Relaxed structures: Fm-3m Ni(111) on R-3m RbNdO2(0001)

9 cells of Ni(111) on 4 of RbNdO2(0001), with [1-10] along [1-210]; the film is strained by −1.2% and −1.2% in the plane and +1.4% along its normal. The learned potential PET-MAD placed the film on the substrate, for up to three pairs of terminations. DFT then relaxed up to 6 Å on each side of the interface, with the rest of the substrate held and the rest of the film rigid, and the same atoms of each slab alone.

The interface (Nd12Ni54O24Rb12), relaxed in r2SCAN+rVV10:
102
Lattice="-7.2678 0 0 3.6339 -6.2941 0 0 0 46.08" pbc="T T F"
Rb -2.022 -3.265 6.753
Rb -3.839 -0.118 6.753
O -0.117 -4.261 8.547
O -1.933 -1.114 8.547
O -3.584 -4.165 8.741
O -5.401 -1.018 8.741
Nd 1.809 -5.245 9.694
Nd -0.008 -2.098 9.694
Nd -1.836 -5.252 9.955
Nd -3.653 -2.105 9.955
O 1.747 -3.186 11.038
O -0.07 -0.039 11.038
O 0.038 -6.269 11.132
O -1.779 -3.122 11.132
Rb -3.634 -4.196 13.103
Rb 0 -4.196 13.103
Rb -5.451 -1.049 13.103
Rb -1.817 -1.049 13.103
O -1.817 -5.245 15.169
O 1.817 -5.245 15.169
O -3.634 -2.098 15.169
O 0 -2.098 15.169
Nd -1.817 -3.147 16.363
Nd 1.817 -3.147 16.363
Nd -3.634 0 16.363
Nd 0 0 16.363
O -3.634 -4.196 17.557
O 0 -4.196 17.557
O -5.451 -1.049 17.557
O -1.817 -1.049 17.557
Rb -1.817 -5.245 19.622
Rb 1.817 -5.245 19.622
Rb -3.634 -2.098 19.622
Rb 0 -2.098 19.622
O -1.859 -3.17 21.602
O -3.677 -0.022 21.602
O -3.583 -6.262 21.688
O -5.4 -3.115 21.689
Nd 0.005 -4.191 22.768
Nd -1.813 -1.044 22.766
Nd -3.644 -4.2 22.981
Nd -5.461 -1.053 22.983
O 1.748 -5.283 23.913
O -0.07 -2.136 23.913
O -1.724 -5.189 24.058
O -3.541 -2.042 24.057
Rb 0.153 -6.202 25.938
Rb -1.679 -3.055 25.932
Ni -3.58 -4.352 29.204
Ni -1.155 -4.353 29.227
Ni 1.267 -4.35 29.207
Ni -4.79 -2.254 29.2
Ni -2.369 -2.251 29.23
Ni 0.056 -2.253 29.209
Ni -6.002 -0.154 29.201
Ni -3.579 -0.156 29.236
Ni -1.155 -0.156 29.205
Ni -3.576 -5.75 31.203
Ni -1.157 -5.751 31.215
Ni 1.269 -5.75 31.21
Ni -4.787 -3.652 31.203
Ni -2.367 -3.654 31.213
Ni 0.056 -3.653 31.209
Ni -5.998 -1.554 31.202
Ni -3.579 -1.556 31.215
Ni -1.155 -1.555 31.209
Ni -2.371 -5.05 33.222
Ni 0.053 -5.049 33.223
Ni 2.475 -5.049 33.218
Ni -3.583 -2.952 33.222
Ni -1.158 -2.951 33.222
Ni 1.264 -2.951 33.218
Ni -4.794 -0.854 33.221
Ni -2.369 -0.853 33.223
Ni 0.053 -0.853 33.218
Ni -3.585 -4.348 35.236
Ni -1.163 -4.348 35.236
Ni 1.26 -4.348 35.236
Ni -4.797 -2.25 35.236
Ni -2.374 -2.25 35.236
Ni 0.049 -2.25 35.236
Ni -6.008 -0.152 35.236
Ni -3.585 -0.152 35.236
Ni -1.163 -0.152 35.236
Ni -3.585 -5.747 37.266
Ni -1.163 -5.747 37.266
Ni 1.26 -5.747 37.266
Ni -4.797 -3.649 37.266
Ni -2.374 -3.649 37.266
Ni 0.049 -3.649 37.266
Ni -6.008 -1.551 37.266
Ni -3.585 -1.551 37.266
Ni -1.163 -1.551 37.266
Ni -2.374 -5.047 39.296
Ni 0.049 -5.047 39.296
Ni 2.471 -5.047 39.296
Ni -3.585 -2.949 39.296
Ni -1.163 -2.949 39.296
Ni 1.26 -2.949 39.296
Ni -4.797 -0.851 39.296
Ni -2.374 -0.851 39.296
Ni 0.049 -0.851 39.296

The strained slab of Fm-3m Ni(111) alone (Ni54), relaxed in r2SCAN+rVV10:
54
Lattice="-7.2678 0 0 3.6339 -6.2941 0 0 0 24" pbc="T T F"
Ni -3.583 -4.35 6.976
Ni -1.16 -4.35 6.976
Ni 1.262 -4.35 6.976
Ni -4.794 -2.252 6.976
Ni -2.371 -2.252 6.976
Ni 0.051 -2.252 6.976
Ni -6.005 -0.154 6.976
Ni -3.583 -0.154 6.976
Ni -1.16 -0.154 6.976
Ni -3.58 -5.75 8.975
Ni -1.158 -5.75 8.975
Ni 1.265 -5.75 8.975
Ni -4.792 -3.652 8.975
Ni -2.369 -3.652 8.975
Ni 0.053 -3.652 8.975
Ni -6.003 -1.554 8.975
Ni -3.58 -1.554 8.975
Ni -1.158 -1.554 8.975
Ni -2.37 -5.05 10.992
Ni 0.053 -5.05 10.992
Ni 2.475 -5.05 10.992
Ni -3.581 -2.952 10.992
Ni -1.159 -2.952 10.992
Ni 1.264 -2.952 10.992
Ni -4.793 -0.854 10.992
Ni -2.37 -0.854 10.992
Ni 0.053 -0.854 10.992
Ni -3.58 -4.352 13.015
Ni -1.157 -4.352 13.015
Ni 1.265 -4.352 13.015
Ni -4.791 -2.254 13.015
Ni -2.368 -2.254 13.015
Ni 0.054 -2.254 13.015
Ni -6.002 -0.156 13.015
Ni -3.58 -0.156 13.015
Ni -1.157 -0.156 13.015
Ni -3.58 -5.751 15.045
Ni -1.157 -5.751 15.045
Ni 1.265 -5.751 15.045
Ni -4.791 -3.653 15.045
Ni -2.368 -3.653 15.045
Ni 0.054 -3.653 15.045
Ni -6.002 -1.554 15.045
Ni -3.58 -1.554 15.045
Ni -1.157 -1.554 15.045
Ni -2.368 -5.051 17.075
Ni 0.054 -5.051 17.075
Ni 2.477 -5.051 17.075
Ni -3.58 -2.953 17.075
Ni -1.157 -2.953 17.075
Ni 1.265 -2.953 17.075
Ni -4.791 -0.855 17.075
Ni -2.369 -0.855 17.075
Ni 0.054 -0.855 17.075
